Relaxed surfaces of Bi3Al5O12 (Ia-3d)

Miller indices refer to the conventional cell with roughly a = 12.2 Å. A slab's termination, or an adsorbate's site, needn't be the most stable one. Unless it was free, the lattice is the bulk crystal's, which may come from another functional.

A (110) slab (40 Al, 24 Bi and 96 O atoms), relaxed in r2SCAN:
160
Lattice="10.6249 0 0 -3.5416 10.0172 0 0 0 31.8103" pbc="T T F"
O -0.265 7.053 7.476
O 5.225 8.965 7.621
O 3.152 0.078 7.768
Al 4.913 0.053 7.828
O 6.145 1.2 7.821
O 2.501 2.952 7.82
O -1.014 3.448 7.914
Bi 7.431 3.4 8.084
Bi 6.176 7.179 8.184
O 2.312 5.802 8.349
O -2.681 8.378 8.291
Al -0.95 8.392 8.281
Al 2.01 1.45 8.44
O 2.137 8.707 8.541
Al 3.131 4.291 8.669
Bi 0.016 5.439 8.72
O 0.298 1.097 8.761
O 4.845 4.705 8.835
O 7.864 5.293 8.889
Bi 4.154 9.846 9.126
Al -0.634 2.455 9.34
Al 2.573 7.207 9.365
O 8.235 2.345 9.836
O 4.224 7.62 9.9
O -0.533 8.55 9.999
O 2.39 1.384 10.186
O 2.993 3.972 10.548
O 6.763 7.154 10.458
Bi -2.679 9.354 10.483
Al 4.773 4.368 10.56
Al 7.874 5.77 10.557
Bi 4.547 0.952 10.698
O 5.679 2.897 10.701
O 0.269 3.227 10.653
O 1.527 6.872 10.728
O -1.048 6.117 10.869
Al 1.835 2.587 11.488
Al -0.01 7.603 11.529
O 5.755 9.422 11.461
O 6.64 0.696 11.603
Al 7.206 2.502 11.619
Al 5.267 7.575 11.553
O 7.611 4.415 11.669
O 4.938 5.672 11.726
O 0.949 9.196 12.201
O 0.858 1.013 12.301
O 3.575 1.974 12.402
O 8.807 2.135 12.513
Bi -0.794 4.355 12.473
Bi 2.613 5.787 12.498
O 3.654 7.947 12.535
O -1.612 8.203 12.456
Al 9.769 0.639 12.64
Al 2.653 9.418 12.693
O 1.421 3.554 13.06
O 0.533 6.604 13.112
O 6.301 7.413 13.215
O 6.261 2.716 13.338
Bi 2.582 0.073 13.727
Al 4.556 2.548 13.804
Bi 6.23 5.068 13.815
Al -2.636 7.551 13.754
O 9.537 0.13 14.328
O 4.128 4.176 14.303
O 8.408 5.934 14.299
O 2.918 9.918 14.368
Al 0.949 3.185 14.749
O -0.758 3.683 14.845
O 2.65 6.411 14.837
Al 0.946 6.935 14.802
Bi 4.48 8.187 14.83
Bi 8.057 1.977 14.858
O -2.369 8.773 15.023
O 4.226 1.349 15.056
O 1.178 1.465 15.189
O 0.677 8.642 15.22
O 5.226 6.116 15.811
Al 0.024 0.04 15.91
Al 5.336 0.04 15.9
O 7.308 3.979 15.855
Al -1.709 5.058 15.909
Al 3.603 5.058 15.901
O 1.996 3.979 15.956
O -0.086 6.116 16
O 6.49 1.465 16.621
O 5.989 8.642 16.59
O 9.538 1.349 16.755
O 2.944 8.773 16.787
Bi 2.744 1.977 16.952
O 4.555 3.683 16.966
O 7.962 6.411 16.974
Al 6.258 6.935 17.009
Bi -0.832 8.187 16.98
Al 6.262 3.185 17.061
O -2.394 9.918 17.443
O 4.225 0.13 17.482
O -1.184 4.176 17.507
O 3.095 5.934 17.511
Al -0.757 2.548 18.006
Bi 0.917 5.068 17.996
Bi 7.895 0.073 18.083
Al 2.676 7.551 18.056
O 0.949 2.716 18.472
O 0.988 7.413 18.595
O 5.846 6.604 18.698
O 6.733 3.554 18.75
Al -2.659 9.418 19.118
Al 4.456 0.639 19.171
O 3.494 2.135 19.298
Bi 4.518 4.355 19.337
Bi 7.926 5.787 19.313
O -1.658 7.947 19.275
O 8.887 1.974 19.408
O 3.701 8.203 19.355
O 6.171 1.013 19.51
O 6.262 9.196 19.61
O 2.298 4.415 20.142
O -0.375 5.672 20.084
O 1.328 0.696 20.207
Al 1.894 2.502 20.191
Al 7.148 2.587 20.322
Al -0.045 7.575 20.257
Al 5.303 7.603 20.282
O 0.442 9.422 20.349
O 4.264 6.117 20.942
Bi 9.859 0.952 21.113
O 0.366 2.897 21.11
O 6.84 6.872 21.083
O 5.582 3.227 21.158
O 8.306 3.972 21.262
Al -0.54 4.368 21.251
Al 2.561 5.77 21.253
Bi 2.633 9.354 21.327
O 1.45 7.154 21.352
O 7.702 1.384 21.625
O 4.78 8.55 21.812
O -1.088 7.62 21.911
O 2.922 2.345 21.975
Al 7.885 7.207 22.445
Al 4.679 2.455 22.47
Bi -1.159 9.846 22.685
O 2.552 5.293 22.921
O 5.611 1.097 23.049
O -0.468 4.705 22.975
Al 8.444 4.291 23.141
Bi 5.328 5.439 23.091
O 7.449 8.707 23.269
Al 7.323 1.45 23.37
O 7.625 5.802 23.461
O 2.632 8.378 23.519
Al 4.362 8.392 23.529
Bi 0.864 7.179 23.626
Bi 2.119 3.4 23.726
O 4.298 3.448 23.896
O 8.464 0.078 24.042
Al 10.226 0.053 23.982
O 0.832 1.2 23.989
O 7.814 2.952 23.991
O -0.088 8.965 24.189
O 5.047 7.053 24.334
